Relaxed surfaces of Hf3GeO8 (I-42m)

Miller indices refer to the conventional cell with roughly a = 5.0 Å, c = 10.4 Å. A slab's termination, or an adsorbate's site, needn't be the most stable one. Unless it was free, the lattice is the bulk crystal's, which may come from another functional.

A (001) slab with GeHfO4 beyond the crystal's formula (Ge3Hf7O20), relaxed in r2SCAN:
30
Lattice="4.9839 0 0 0 4.9839 0 0 0 27.2943" pbc="T T F"
O 1.17 1.17 7.538
O 3.814 3.814 7.538
Ge 0 0 8.217
Hf 2.492 2.492 8.482
O 3.908 1.076 9.192
O 1.076 3.908 9.192
O 1.537 1.537 10.15
O 3.447 3.447 10.15
Hf 2.492 0 11.022
Hf 0 2.492 11.022
O 4.009 0.975 11.935
O 0.975 4.009 11.935
O 1.412 1.412 12.747
O 3.572 3.572 12.747
Hf 0 0 13.647
Ge 2.492 2.492 13.647
O 3.572 1.412 14.547
O 1.412 3.572 14.547
O 0.975 0.975 15.36
O 4.009 4.009 15.36
Hf 2.492 0 16.272
Hf 0 2.492 16.272
O 3.447 1.537 17.145
O 1.537 3.447 17.145
O 1.076 1.076 18.103
O 3.908 3.908 18.103
Hf 2.492 2.492 18.812
Ge 0 0 19.078
O 3.814 1.17 19.757
O 1.17 3.814 19.757

A (001) slab with Hf2O4 beyond the crystal's formula (Ge2Hf8O20), relaxed in r2SCAN:
30
Lattice="4.9839 0 0 0 4.9839 0 0 0 27.3239" pbc="T T F"
O 1.15 1.15 7.493
O 3.833 3.833 7.493
Hf 2.492 0 8.433
Hf 0 2.492 8.433
O 3.496 1.488 9.316
O 1.488 3.496 9.316
O 1.082 1.082 10.157
O 3.902 3.902 10.157
Hf 2.492 2.492 11.039
Ge 0 0 11.051
O 3.905 1.079 11.958
O 1.079 3.905 11.958
O 1.516 1.516 12.732
O 3.468 3.468 12.732
Hf 2.492 0 13.662
Hf 0 2.492 13.662
O 4.008 0.976 14.592
O 0.976 4.008 14.592
O 1.413 1.413 15.366
O 3.571 3.571 15.366
Hf 0 0 16.285
Ge 2.492 2.492 16.273
O 3.574 1.41 17.167
O 1.41 3.574 17.167
O 1.004 1.004 18.008
O 3.98 3.98 18.008
Hf 2.492 0 18.891
Hf 0 2.492 18.891
O 3.642 1.342 19.831
O 1.342 3.642 19.831

A (001) slab with Ge2Hf2O12 beyond the crystal's formula (Ge6Hf14O44), relaxed in r2SCAN:
64
Lattice="4.9839 0 0 0 9.9678 0 0 0 34.0323" pbc="T T F"
O 4.406 4.218 8.734
O 4.169 3.857 9.873
O 3.785 1.154 10.9
O 1.481 3.5 10.887
O 3.764 6.259 10.894
O 1.396 8.52 10.917
Ge 2.618 2.321 11.58
Ge 2.564 7.366 11.596
Hf 0.05 4.857 11.825
Hf 0.085 9.829 11.879
O 1.56 1.217 12.537
O 1.529 6.21 12.509
O 3.676 3.396 12.575
O 3.638 8.419 12.6
O 0.993 3.912 13.493
O 4.066 5.838 13.516
O 0.991 8.886 13.542
O 4.088 0.867 13.551
Hf 2.43 0.064 14.381
Hf 4.844 2.537 14.417
Hf 2.413 5.042 14.359
Hf 4.826 7.495 14.423
O 1.379 1.507 15.304
O 3.304 3.473 15.305
O 1.384 6.492 15.287
O 3.312 8.46 15.325
O 3.731 1.071 16.118
O 0.883 3.878 16.115
O 3.744 6.064 16.09
O 0.889 8.859 16.142
Hf 2.319 2.492 17.016
Ge 4.816 4.986 17.009
Hf 2.319 7.476 17.016
Ge 4.816 9.965 17.024
O 0.883 1.106 17.917
O 3.731 3.913 17.915
O 0.889 6.093 17.89
O 3.744 8.887 17.942
O 3.304 1.511 18.727
O 1.379 3.477 18.728
O 3.312 6.492 18.707
O 1.384 8.46 18.745
Hf 4.844 2.447 19.615
Hf 4.826 7.457 19.61
Hf 2.43 4.92 19.651
Hf 2.413 9.91 19.673
O 0.993 1.072 20.54
O 4.088 4.117 20.482
O 0.991 6.066 20.491
O 4.066 9.114 20.517
O 3.638 6.533 21.432
O 3.676 1.588 21.457
O 1.56 3.767 21.496
O 1.529 8.742 21.523
Hf 0.05 0.127 22.207
Hf 0.085 5.123 22.153
Ge 2.564 7.586 22.437
Ge 2.618 2.663 22.453
O 1.481 1.484 23.145
O 3.785 3.83 23.133
O 1.396 6.432 23.115
O 3.764 8.693 23.139
O 4.169 1.127 24.159
O 4.406 0.766 25.298

A (001) slab with Ge2Hf2O6 beyond the crystal's formula (Ge4Hf8O22), relaxed in r2SCAN:
34
Lattice="4.9839 0 0 0 4.9839 0 0 0 30.6633" pbc="T T F"
Ge 0.506 4.616 7.903
O 1.663 3.467 8.81
O 1.241 0.974 9.117
O 4.151 3.887 9.13
Hf 0.314 2.526 10.144
Hf 2.594 4.819 10.156
O 4.05 1.083 10.903
O 1.089 4.026 11.263
O 1.488 1.519 11.773
O 3.585 3.668 11.801
Hf 0.023 0.11 12.711
Ge 2.508 2.609 12.742
O 3.635 1.554 13.606
O 1.462 3.643 13.737
O 1.039 1.08 14.339
O 4.04 4.126 14.415
Hf 0.012 2.545 15.305
Hf 2.479 0.053 15.359
O 3.436 1.634 16.248
O 1.453 3.572 16.324
O 1.03 1.151 16.926
O 3.841 4.046 17.058
Ge 4.968 0.117 17.921
Hf 2.469 2.602 17.952
O 3.891 1.176 18.862
O 1.004 4.011 18.89
O 1.403 1.534 19.4
O 3.425 3.575 19.76
Hf 2.178 0.034 20.52
Hf 4.882 2.327 20.507
O 3.325 1.395 21.533
O 1.251 3.466 21.546
O 0.829 0.975 21.853
Ge 1.986 2.124 22.76

A (001) slab with GeHfO2 beyond the crystal's formula (Ge6Hf16O42), relaxed in r2SCAN:
64
Lattice="4.9839 0 0 0 9.9678 0 0 0 30.6633" pbc="T T F"
Ge 4.748 9.801 7.916
O 3.493 8.687 8.683
O 3.884 1.247 9.144
O 3.565 6.069 9.09
O 1.387 3.525 9.164
O 0.977 8.917 9.167
Hf 4.68 7.459 9.995
Hf 2.412 4.927 10.142
Hf 0.065 2.523 10.216
Hf 2.577 9.86 10.155
O 0.923 6.049 10.872
O 1.103 1.059 11.035
O 3.976 3.997 11.047
O 4.037 8.959 11.2
O 3.635 1.456 11.823
O 1.428 3.625 11.843
O 3.529 6.446 11.765
O 1.562 8.682 11.8
Hf 0.086 0.034 12.734
Ge 2.544 2.531 12.718
Hf 0.004 5.064 12.682
Ge 2.544 7.562 12.741
O 3.601 3.615 13.643
O 1.384 6.497 13.56
O 1.465 1.496 13.665
O 3.647 8.564 13.71
O 4.07 1 14.43
O 1.004 4.086 14.399
O 4.006 6.001 14.357
O 1.068 9.021 14.376
Hf 0.091 2.53 15.316
Hf 2.583 4.946 15.347
Hf 0.087 7.484 15.287
Hf 2.579 9.959 15.376
O 1.578 6.476 16.233
O 1.514 1.475 16.306
O 3.496 3.39 16.264
O 3.56 8.423 16.288
O 1.109 3.861 17.02
O 3.957 5.979 16.998
O 1.155 8.88 16.953
O 3.876 0.979 17.104
Ge 0.052 4.945 17.945
Hf 2.578 7.442 17.93
Ge 0.052 9.882 17.922
Hf 2.496 2.412 17.981
O 3.92 3.851 18.82
O 1.143 6.019 18.84
O 1.037 1.03 18.899
O 4.054 8.762 18.863
O 1.546 8.485 19.463
O 1.484 3.479 19.617
O 3.595 6.416 19.629
O 3.415 1.427 19.792
Hf 2.557 4.952 20.448
Hf 4.904 2.549 20.521
Hf 0.085 7.584 20.508
Hf 2.188 0.016 20.668
O 3.879 3.951 21.5
O 1.392 6.229 21.519
O 3.469 8.527 21.497
O 1.074 1.407 21.573
O 1.001 8.757 21.98
Ge 2.256 7.643 22.747
